Relaxed structures: Fm-3m Al(110) on C2/m CuAl(001)

9 cells of Al(110) on 4 of CuAl(001), with [1-1-4] along [010]; the film is strained by +0.0% and −3.7% in the plane and +2.3% along its normal. The learned potential PET-MAD placed the film on the substrate, for up to three pairs of terminations. DFT then relaxed up to 6 Å on each side of the interface, with the rest of the substrate held and the rest of the film rigid, and the same atoms of each slab alone.

The interface (Al141Cu60), relaxed in r2SCAN+rVV10:
201
Lattice="-8.1243 0 0 0 -11.932 0 0 0 43.2" pbc="T T F"
Cu -4.069 -11.642 7.58
Cu -0.007 -11.642 7.58
Al -6.1 -10.246 7.574
Al -2.038 -10.246 7.574
Cu -6.101 -5.676 7.58
Cu -2.038 -5.676 7.58
Al -4.069 -4.28 7.574
Al -0.007 -4.28 7.574
Al -4.068 -7.05 7.719
Al -0.006 -7.05 7.719
Al -6.099 -1.084 7.719
Al -2.037 -1.084 7.719
Cu -4.067 -9.438 8.724
Cu -0.005 -9.438 8.724
Cu -6.098 -3.472 8.724
Cu -2.036 -3.472 8.724
Cu -6.098 -7.894 8.77
Cu -2.036 -7.894 8.77
Cu -4.067 -1.928 8.77
Cu -0.005 -1.928 8.77
Al -4.063 -11.746 10.066
Al 0 -11.746 10.066
Al -6.093 -5.78 10.066
Al -2.031 -5.78 10.066
Al -6.095 -9.725 10.311
Al -2.032 -9.725 10.311
Al -4.064 -3.759 10.311
Al -0.001 -3.759 10.311
Al -4.066 -7.752 10.557
Al -0.004 -7.752 10.557
Al -6.097 -1.786 10.557
Al -2.035 -1.786 10.557
Cu -6.095 -11.608 11.772
Cu -2.033 -11.608 11.772
Cu -4.064 -9.999 11.805
Cu -0.001 -9.999 11.805
Cu -4.064 -5.642 11.772
Cu -0.002 -5.642 11.772
Cu -6.095 -4.033 11.805
Cu -2.033 -4.033 11.805
Al -6.093 -9.248 13.113
Al -2.031 -9.248 13.113
Cu -4.062 -7.804 13.087
Cu 0 -7.804 13.087
Al -6.093 -6.361 13.061
Al -2.031 -6.361 13.061
Al -4.062 -3.282 13.113
Al 0 -3.282 13.113
Cu -6.093 -1.838 13.087
Cu -2.031 -1.838 13.087
Al -4.062 -0.395 13.061
Al 0 -0.395 13.061
Cu -6.093 -11.583 14.365
Cu -2.031 -11.583 14.365
Cu -4.062 -9.945 14.432
Cu 0 -9.945 14.432
Cu -4.062 -5.617 14.365
Cu 0 -5.617 14.365
Cu -6.093 -3.979 14.432
Cu -2.031 -3.979 14.432
Al -4.062 -7.863 15.676
Al 0 -7.863 15.676
Al -6.093 -1.897 15.676
Al -2.031 -1.897 15.676
Al -4.062 -11.819 15.892
Al 0 -11.819 15.892
Al -6.093 -5.853 15.892
Al -2.031 -5.853 15.892
Al -6.093 -9.809 16.107
Al -2.031 -9.809 16.107
Al -4.062 -3.844 16.107
Al 0 -3.844 16.107
Cu -6.093 -7.728 17.351
Cu -2.031 -7.728 17.351
Cu -4.062 -6.09 17.419
Cu 0 -6.09 17.419
Cu -4.062 -1.762 17.351
Cu 0 -1.762 17.351
Cu -6.093 -0.124 17.419
Cu -2.031 -0.124 17.419
Al -8.117 -11.289 18.662
Al -4.053 -11.334 18.726
Cu -6.084 -9.866 18.667
Cu -2.049 -9.865 18.691
Al -4.061 -8.4 18.702
Al -0.021 -8.409 18.688
Al -6.097 -5.379 18.731
Cu -4.05 -3.938 18.706
Cu -0.006 -3.933 18.683
Al -6.079 -2.488 18.653
Al -2.021 -2.473 18.671
Al -2.031 -5.388 18.765
Cu -6.135 -7.713 19.971
Cu -4.032 -1.84 19.996
Cu -8.091 -1.749 19.952
Cu -6.072 -0.124 19.963
Cu -1.988 -0.134 20.003
Cu -2.06 -7.697 20.071
Cu -4.054 -6.082 20.063
Cu -0.023 -6.068 20.058
Al -2.115 -9.941 21.242
Al -6.002 -9.917 21.269
Al -8.068 -3.911 21.297
Al -3.942 -4.002 21.355
Al -8.058 -11.733 21.496
Al -4.282 -7.916 21.642
Al -0.091 -7.948 21.614
Al -6.106 -5.85 21.609
Al -6.152 -1.958 21.557
Al -4.011 -0.053 21.558
Al -1.851 -1.889 21.671
Al -2.09 -5.979 21.939
Cu -4.007 -10.09 22.883
Cu -4.136 -2.106 22.97
Cu -7.742 -9.855 23.114
Cu -2.395 -8.223 23.073
Cu -5.909 -3.933 23.061
Cu -1.629 -3.835 23.107
Cu -6.523 -7.54 23.325
Al -5.772 -0.038 23.64
Al -7.915 -5.416 23.845
Cu -0.111 -0.199 23.838
Al -7.67 -2.53 23.925
Al -1.887 -10.521 24.13
Al -4.323 -6.766 24.166
Al -3.661 -4.196 24.313
Al -2.312 -1.363 24.351
Al -5.518 -9.356 24.535
Al -0.557 -7.964 24.508
Al -4.917 -2.008 25.501
Al -5.905 -4.656 25.629
Al -3.981 -11.343 25.71
Al -3.051 -8.671 25.746
Al -2.107 -6.074 25.744
Al -7.653 -10.263 25.764
Al -1.269 -3.529 25.767
Al -6.566 -7.247 25.887
Al -0.295 -0.892 26.084
Al -1.751 -10.703 27.228
Al -5.328 -9.395 27.228
Al -0.755 -8.067 27.233
Al -4.366 -6.684 27.23
Al -3.58 -4.048 27.153
Al -7.047 -2.8 27.235
Al -2.677 -1.433 27.18
Al -8.02 -5.384 27.26
Al -6.149 -0.131 27.307
Al -3.939 -11.369 28.702
Al -7.571 -10.057 28.696
Al -3.054 -8.707 28.673
Al -6.651 -7.394 28.723
Al -2.143 -6.056 28.684
Al -5.746 -4.755 28.719
Al -1.271 -3.413 28.68
Al -4.847 -2.105 28.72
Al -0.357 -0.783 28.77
Al -1.699 -10.712 30.158
Al -5.31 -9.386 30.158
Al -0.796 -8.061 30.158
Al -4.407 -6.735 30.158
Al -8.018 -5.409 30.158
Al -3.504 -4.083 30.158
Al -7.115 -2.757 30.158
Al -2.601 -1.432 30.158
Al -6.212 -0.106 30.158
Al -3.956 -11.376 31.617
Al -7.567 -10.05 31.617
Al -3.054 -8.724 31.617
Al -6.665 -7.398 31.617
Al -2.151 -6.072 31.617
Al -5.762 -4.747 31.617
Al -1.248 -3.421 31.617
Al -4.859 -2.095 31.617
Al -0.346 -0.769 31.617
Al -1.696 -10.715 33.028
Al -5.307 -9.389 33.028
Al -0.793 -8.063 33.028
Al -4.404 -6.737 33.028
Al -8.015 -5.412 33.028
Al -3.501 -4.086 33.028
Al -7.112 -2.76 33.028
Al -2.599 -1.434 33.028
Al -6.209 -0.109 33.028
Al -3.954 -11.382 34.501
Al -7.564 -10.056 34.501
Al -3.051 -8.73 34.501
Al -6.662 -7.404 34.501
Al -2.148 -6.079 34.501
Al -5.759 -4.753 34.501
Al -1.246 -3.427 34.501
Al -4.856 -2.101 34.501
Al -0.343 -0.775 34.501
Al -1.697 -10.719 35.88
Al -5.308 -9.393 35.88
Al -0.795 -8.068 35.88
Al -4.405 -6.742 35.88
Al -8.016 -5.416 35.88
Al -3.503 -4.09 35.88
Al -7.114 -2.764 35.88
Al -2.6 -1.439 35.88
Al -6.211 -0.113 35.88

The strained slab of Fm-3m Al(110) alone (Al81), relaxed in r2SCAN+rVV10:
81
Lattice="-8.1243 0 0 0 -11.932 0 0 0 25.6" pbc="T T F"
Al -1.682 -10.808 7.082
Al -5.296 -9.479 7.083
Al -0.78 -8.156 7.082
Al -4.393 -6.829 7.082
Al -8.001 -5.504 7.081
Al -3.49 -4.178 7.082
Al -7.099 -2.852 7.082
Al -2.585 -1.528 7.082
Al -6.199 -0.199 7.082
Al -3.94 -11.469 8.46
Al -7.55 -10.144 8.464
Al -3.037 -8.818 8.46
Al -6.648 -7.492 8.464
Al -2.134 -6.167 8.46
Al -5.745 -4.839 8.462
Al -1.231 -3.515 8.462
Al -4.843 -2.188 8.46
Al -0.329 -0.863 8.463
Al -1.683 -10.803 9.932
Al -5.293 -9.477 9.932
Al -0.781 -8.151 9.931
Al -4.39 -6.826 9.932
Al -8.002 -5.499 9.931
Al -3.488 -4.173 9.932
Al -7.099 -2.848 9.932
Al -2.586 -1.522 9.932
Al -6.195 -0.197 9.932
Al -3.94 -11.464 11.347
Al -7.551 -10.139 11.346
Al -3.038 -8.812 11.348
Al -6.648 -7.487 11.347
Al -2.135 -6.161 11.347
Al -5.746 -4.836 11.347
Al -1.233 -3.509 11.347
Al -4.843 -2.184 11.347
Al -0.33 -0.858 11.347
Al -1.683 -10.801 12.797
Al -5.294 -9.475 12.797
Al -0.781 -8.149 12.797
Al -4.392 -6.823 12.797
Al -8.002 -5.497 12.797
Al -3.489 -4.172 12.797
Al -7.1 -2.846 12.797
Al -2.586 -1.52 12.797
Al -6.197 -0.194 12.797
Al -3.941 -11.464 14.256
Al -7.552 -10.138 14.256
Al -3.039 -8.812 14.256
Al -6.649 -7.487 14.256
Al -2.136 -6.161 14.256
Al -5.747 -4.835 14.256
Al -1.233 -3.509 14.256
Al -4.844 -2.184 14.256
Al -0.33 -0.858 14.256
Al -1.681 -10.803 15.668
Al -5.292 -9.477 15.668
Al -0.778 -8.152 15.668
Al -4.389 -6.826 15.668
Al -8 -5.5 15.668
Al -3.486 -4.174 15.668
Al -7.097 -2.849 15.668
Al -2.583 -1.523 15.668
Al -6.194 -0.197 15.668
Al -3.938 -11.47 17.14
Al -7.549 -10.144 17.14
Al -3.036 -8.819 17.14
Al -6.647 -7.493 17.14
Al -2.133 -6.167 17.14
Al -5.744 -4.841 17.14
Al -1.23 -3.515 17.14
Al -4.841 -2.19 17.14
Al -0.328 -0.864 17.14
Al -1.682 -10.807 18.519
Al -5.293 -9.482 18.519
Al -0.779 -8.156 18.519
Al -4.39 -6.83 18.519
Al -8.001 -5.504 18.519
Al -3.488 -4.179 18.519
Al -7.098 -2.853 18.519
Al -2.585 -1.527 18.519
Al -6.196 -0.201 18.519

The interface (Al141Cu60), relaxed in r2SCAN+rVV10:
201
Lattice="-8.1243 0 0 0 -11.932 0 0 0 43.2" pbc="T T F"
Al -4.065 -11.887 7.497
Al -0.003 -11.887 7.497
Al -6.099 -9.642 7.506
Al -2.037 -9.642 7.506
Al -6.096 -5.921 7.497
Al -2.034 -5.921 7.497
Al -4.068 -3.676 7.506
Al -0.006 -3.676 7.506
Al -4.069 -7.795 7.861
Al -0.007 -7.795 7.861
Al -6.1 -1.829 7.861
Al -2.038 -1.829 7.861
Cu -6.095 -11.578 9.061
Cu -2.033 -11.578 9.061
Cu -4.065 -9.969 9.097
Cu -0.003 -9.969 9.097
Cu -4.064 -5.612 9.061
Cu -0.002 -5.612 9.061
Cu -6.096 -4.003 9.097
Cu -2.034 -4.003 9.097
Al -6.096 -9.224 10.407
Al -2.033 -9.224 10.407
Cu -4.066 -7.782 10.438
Cu -0.004 -7.782 10.438
Al -6.095 -6.348 10.371
Al -2.033 -6.348 10.371
Al -4.064 -3.258 10.407
Al -0.002 -3.258 10.407
Cu -6.098 -1.816 10.438
Cu -2.035 -1.816 10.438
Al -4.064 -0.382 10.371
Al -0.002 -0.382 10.371
Cu -6.095 -11.566 11.697
Cu -2.033 -11.566 11.697
Cu -4.064 -9.953 11.72
Cu -0.002 -9.953 11.72
Cu -4.064 -5.6 11.697
Cu -0.002 -5.6 11.697
Cu -6.095 -3.987 11.72
Cu -2.033 -3.987 11.72
Al -4.062 -7.863 12.968
Al 0 -7.863 12.968
Al -6.093 -1.897 12.968
Al -2.031 -1.897 12.968
Al -4.062 -11.819 13.183
Al 0 -11.819 13.183
Al -6.093 -5.853 13.183
Al -2.031 -5.853 13.183
Al -6.093 -9.809 13.399
Al -2.031 -9.809 13.399
Al -4.062 -3.844 13.399
Al 0 -3.844 13.399
Cu -6.093 -7.728 14.643
Cu -2.031 -7.728 14.643
Cu -4.062 -1.762 14.643
Cu 0 -1.762 14.643
Cu -4.062 -6.09 14.71
Cu 0 -6.09 14.71
Cu -6.093 -0.124 14.71
Cu -2.031 -0.124 14.71
Al -4.062 -11.312 16.014
Al 0 -11.312 16.014
Cu -6.093 -9.868 15.988
Cu -2.031 -9.868 15.988
Al -4.062 -8.424 15.963
Al 0 -8.424 15.963
Al -6.093 -5.346 16.014
Al -2.031 -5.346 16.014
Cu -4.062 -3.902 15.988
Cu 0 -3.902 15.988
Al -6.093 -2.458 15.963
Al -2.031 -2.458 15.963
Cu -6.093 -7.68 17.266
Cu -2.031 -7.68 17.266
Cu -4.062 -6.043 17.334
Cu 0 -6.043 17.334
Cu -4.062 -1.714 17.266
Cu 0 -1.714 17.266
Cu -6.093 -0.077 17.334
Cu -2.031 -0.077 17.334
Al -2.007 -9.939 18.52
Al -6.102 -9.929 18.571
Al -8.103 -3.963 18.587
Al -4.096 -3.98 18.572
Al -8.084 -7.896 18.811
Al -4.114 -7.891 18.794
Al -6.109 -1.961 18.807
Al -2.038 -1.985 18.782
Al -4.066 -11.832 18.917
Al -2.03 -5.859 18.927
Al -0.017 -11.919 19.015
Al -6.106 -5.919 19.089
Cu -2.054 -8.13 20.123
Cu -8.079 -9.854 20.22
Cu -4.055 -9.739 20.253
Cu -2.04 -3.84 20.292
Cu -4.104 -2.226 20.282
Cu -0.016 -2.21 20.34
Cu -6.095 -8.19 20.355
Cu -6.061 -3.827 20.38
Cu -3.959 -11.891 21.318
Cu -1.937 -6.043 21.387
Al -1.971 -10.298 21.482
Al -6.056 -10.561 21.587
Al -0.161 -7.786 21.632
Al -4.024 -4.628 21.589
Al -8.066 -4.445 21.602
Al -2.174 -1.589 21.563
Al -6.111 -1.422 21.593
Cu -0.11 -0.096 21.592
Al -3.997 -7.547 21.736
Cu -6.183 -6.075 21.705
Cu -6.277 -8.329 22.948
Cu -3.888 -9.902 23.027
Cu -8.049 -10.122 23.099
Cu -1.87 -4.179 23.098
Cu -5.234 -3.054 23.239
Cu -0.518 -2.049 23.178
Cu -4.477 -0.535 23.512
Cu -2.418 -6.55 23.664
Al -1.974 -11.761 23.771
Al -8.054 -6.344 23.806
Al -1.719 -8.849 24.025
Al -4.121 -4.957 24.33
Al -7.44 -3.835 24.313
Al -2.993 -2.352 24.3
Al -6.7 -1.104 24.312
Al -5.842 -10.439 24.382
Al -4.561 -7.687 24.445
Al -7.174 -8.336 25.538
Al -0.049 -10.96 25.613
Al -1.687 -4.52 25.674
Al -0.777 -1.72 25.732
Al -3.478 -9.828 25.805
Al -6.23 -5.781 25.834
Al -5.311 -3.058 25.851
Al -4.365 -0.448 25.921
Al -2.505 -7.086 26.006
Al -2.117 -11.709 27.247
Al -5.829 -10.345 27.172
Al -1.192 -9.073 27.224
Al -4.863 -7.75 27.215
Al -3.95 -5.065 27.242
Al -7.593 -3.747 27.195
Al -2.991 -2.448 27.19
Al -6.694 -1.057 27.193
Al -0.3 -6.408 27.286
Al -7.999 -11.046 28.699
Al -3.506 -9.715 28.681
Al -7.101 -8.39 28.698
Al -2.603 -7.074 28.744
Al -6.189 -5.731 28.697
Al -1.691 -4.412 28.685
Al -5.31 -3.067 28.676
Al -0.789 -1.758 28.689
Al -4.409 -0.43 28.713
Al -2.144 -11.699 30.14
Al -5.755 -10.373 30.14
Al -1.241 -9.048 30.14
Al -4.852 -7.722 30.14
Al -0.338 -6.396 30.14
Al -3.949 -5.07 30.14
Al -7.56 -3.745 30.14
Al -3.046 -2.419 30.14
Al -6.657 -1.093 30.14
Al -8.012 -11.037 31.599
Al -3.499 -9.711 31.599
Al -7.11 -8.385 31.599
Al -2.596 -7.06 31.599
Al -6.207 -5.734 31.599
Al -1.693 -4.408 31.599
Al -5.304 -3.082 31.599
Al -0.791 -1.757 31.599
Al -4.402 -0.431 31.599
Al -2.141 -11.702 33.01
Al -5.752 -10.376 33.01
Al -1.238 -9.05 33.01
Al -4.849 -7.725 33.01
Al -0.336 -6.399 33.01
Al -3.946 -5.073 33.01
Al -7.557 -3.747 33.01
Al -3.044 -2.422 33.01
Al -6.655 -1.096 33.01
Al -8.01 -11.043 34.483
Al -3.496 -9.717 34.483
Al -7.107 -8.392 34.483
Al -2.593 -7.066 34.483
Al -6.204 -5.74 34.483
Al -1.691 -4.414 34.483
Al -5.301 -3.088 34.483
Al -0.788 -1.763 34.483
Al -4.399 -0.437 34.483
Al -2.143 -11.706 35.862
Al -5.753 -10.381 35.862
Al -1.24 -9.055 35.862
Al -4.851 -7.729 35.862
Al -0.337 -6.403 35.862
Al -3.948 -5.077 35.862
Al -7.559 -3.752 35.862
Al -3.045 -2.426 35.862
Al -6.656 -1.1 35.862

The interface (Al141Cu60), relaxed in r2SCAN+rVV10:
201
Lattice="-8.1243 0 0 0 -11.932 0 0 0 43.2" pbc="T T F"
Cu -4.063 -9.511 7.254
Cu -0.001 -9.511 7.254
Cu -6.097 -7.901 7.302
Cu -2.035 -7.901 7.302
Cu -6.094 -3.545 7.254
Cu -2.032 -3.545 7.254
Cu -4.066 -1.935 7.302
Cu -0.004 -1.935 7.302
Al -4.065 -11.751 8.38
Al -0.003 -11.751 8.38
Al -6.096 -5.785 8.38
Al -2.034 -5.785 8.38
Al -6.095 -9.921 8.452
Al -2.033 -9.921 8.452
Al -4.064 -3.955 8.452
Al -0.002 -3.955 8.452
Al -4.068 -7.672 8.79
Al -0.006 -7.672 8.79
Al -6.099 -1.706 8.79
Al -2.037 -1.706 8.79
Cu -6.095 -11.586 10.12
Cu -2.033 -11.586 10.12
Cu -4.065 -9.973 10.117
Cu -0.002 -9.973 10.117
Cu -4.064 -5.62 10.12
Cu -0.002 -5.62 10.12
Cu -6.096 -4.007 10.117
Cu -2.034 -4.007 10.117
Al -6.094 -6.374 11.341
Al -2.031 -6.374 11.341
Al -4.063 -0.408 11.341
Al 0 -0.408 11.341
Al -6.094 -9.228 11.393
Al -2.032 -9.228 11.393
Cu -4.065 -7.801 11.383
Cu -0.003 -7.801 11.383
Al -4.063 -3.262 11.393
Al -0.001 -3.262 11.393
Cu -6.096 -1.835 11.383
Cu -2.034 -1.835 11.383
Cu -6.093 -11.583 12.648
Cu -2.031 -11.583 12.648
Cu -4.062 -5.617 12.648
Cu 0 -5.617 12.648
Cu -4.062 -9.945 12.715
Cu 0 -9.945 12.715
Cu -6.093 -3.979 12.715
Cu -2.031 -3.979 12.715
Al -4.062 -7.863 13.959
Al 0 -7.863 13.959
Al -6.093 -1.897 13.959
Al -2.031 -1.897 13.959
Al -4.062 -11.819 14.175
Al 0 -11.819 14.175
Al -6.093 -5.853 14.175
Al -2.031 -5.853 14.175
Al -6.093 -9.809 14.39
Al -2.031 -9.809 14.39
Al -4.062 -3.844 14.39
Al 0 -3.844 14.39
Cu -6.093 -7.728 15.634
Cu -2.031 -7.728 15.634
Cu -4.062 -1.762 15.634
Cu 0 -1.762 15.634
Cu -4.062 -6.09 15.702
Cu 0 -6.09 15.702
Cu -6.093 -0.124 15.702
Cu -2.031 -0.124 15.702
Al -4.062 -11.312 17.005
Al 0 -11.312 17.005
Cu -6.093 -9.868 16.98
Cu -2.031 -9.868 16.98
Al -4.062 -8.424 16.954
Al 0 -8.424 16.954
Al -6.093 -5.346 17.005
Al -2.031 -5.346 17.005
Cu -4.062 -3.902 16.98
Cu 0 -3.902 16.98
Al -6.093 -2.458 16.954
Al -2.031 -2.458 16.954
Cu -2.035 -7.683 18.245
Cu -6.088 -7.69 18.287
Cu -8.123 -6.059 18.323
Cu -4.062 -6.05 18.326
Cu -8.123 -1.741 18.265
Cu -4.062 -1.722 18.267
Cu -6.083 -0.1 18.31
Cu -2.04 -0.079 18.313
Al -6.073 -9.944 19.539
Al -0.012 -3.987 19.549
Al -2.045 -9.922 19.567
Al -4.048 -3.961 19.573
Al -4.041 -7.927 19.805
Al -0.027 -7.911 19.801
Al -6.081 -1.961 19.807
Al -2.047 -1.936 19.793
Al -8.119 -11.85 19.882
Al -4.066 -11.886 20.008
Al -6.078 -5.883 19.985
Al -2.045 -5.938 19.988
Cu -8.09 -9.794 21.205
Cu -6.102 -8.172 21.233
Cu -2.022 -3.842 21.212
Cu -0.026 -2.248 21.225
Cu -4.074 -9.808 21.288
Cu -6.074 -3.8 21.337
Cu -2.041 -8.259 21.416
Cu -4.049 -2.225 21.36
Cu -8.119 -0.056 22.291
Cu -2.03 -6.1 22.481
Cu -6.086 -5.935 22.493
Cu -4.062 -0.049 22.542
Al -6.105 -10.52 22.576
Al -1.916 -10.526 22.578
Al -3.907 -4.55 22.602
Al -0.059 -4.52 22.596
Al -8.063 -7.517 22.68
Al -4.212 -7.494 22.658
Al -6.227 -1.524 22.651
Al -2 -1.512 22.66
Al -2.25 -8.174 24.237
Al -5.876 -3.911 24.203
Al -4.37 -1.478 24.527
Al -3.643 -10.687 24.589
Al -8.09 -0.093 24.645
Al -7.252 -9.3 24.674
Al -6.28 -6.738 24.721
Al -1.757 -5.373 24.725
Al -0.785 -2.814 24.671
Al -4.822 -8.671 25.855
Al -3.228 -3.459 25.872
Al -1.331 -10.06 26.023
Al -6.713 -2.051 26.021
Al -5.824 -11.357 26.071
Al -0.448 -7.371 26.123
Al -4.018 -6.061 26.108
Al -7.604 -4.747 26.139
Al -2.224 -0.771 26.072
Al -3.569 -10.687 27.495
Al -7.152 -9.364 27.486
Al -2.694 -8.064 27.499
Al -5.356 -4.066 27.5
Al -0.901 -2.763 27.488
Al -4.481 -1.442 27.494
Al -8.089 -0.088 27.537
Al -6.271 -6.735 27.564
Al -1.78 -5.388 27.568
Al -1.31 -10.035 28.942
Al -4.931 -8.73 28.95
Al -6.743 -2.091 28.943
Al -5.827 -11.374 28.957
Al -0.423 -7.388 28.963
Al -4.029 -6.059 28.981
Al -7.63 -4.735 28.965
Al -3.125 -3.4 28.953
Al -2.227 -0.744 28.955
Al -3.579 -10.702 30.414
Al -7.189 -9.376 30.414
Al -2.676 -8.05 30.414
Al -6.287 -6.724 30.414
Al -1.773 -5.399 30.414
Al -5.384 -4.073 30.414
Al -0.871 -2.747 30.414
Al -4.481 -1.421 30.414
Al -8.092 -0.096 30.414
Al -5.836 -11.365 31.873
Al -1.323 -10.04 31.873
Al -4.934 -8.714 31.873
Al -0.42 -7.388 31.873
Al -4.031 -6.062 31.873
Al -7.642 -4.736 31.873
Al -3.128 -3.411 31.873
Al -6.739 -2.085 31.873
Al -2.225 -0.759 31.873
Al -3.576 -10.704 33.285
Al -7.187 -9.379 33.285
Al -2.673 -8.053 33.285
Al -6.284 -6.727 33.285
Al -1.77 -5.401 33.285
Al -5.381 -4.076 33.285
Al -0.868 -2.75 33.285
Al -4.479 -1.424 33.285
Al -8.089 -0.098 33.285
Al -5.834 -11.371 34.758
Al -1.32 -10.046 34.758
Al -4.931 -8.72 34.758
Al -0.417 -7.394 34.758
Al -4.028 -6.068 34.758
Al -7.639 -4.742 34.758
Al -3.126 -3.417 34.758
Al -6.736 -2.091 34.758
Al -2.223 -0.765 34.758
Al -3.577 -10.709 36.136
Al -7.188 -9.383 36.136
Al -2.675 -8.057 36.136
Al -6.285 -6.731 36.136
Al -1.772 -5.406 36.136
Al -5.383 -4.08 36.136
Al -0.869 -2.754 36.136
Al -4.48 -1.428 36.136
Al -8.091 -0.103 36.136
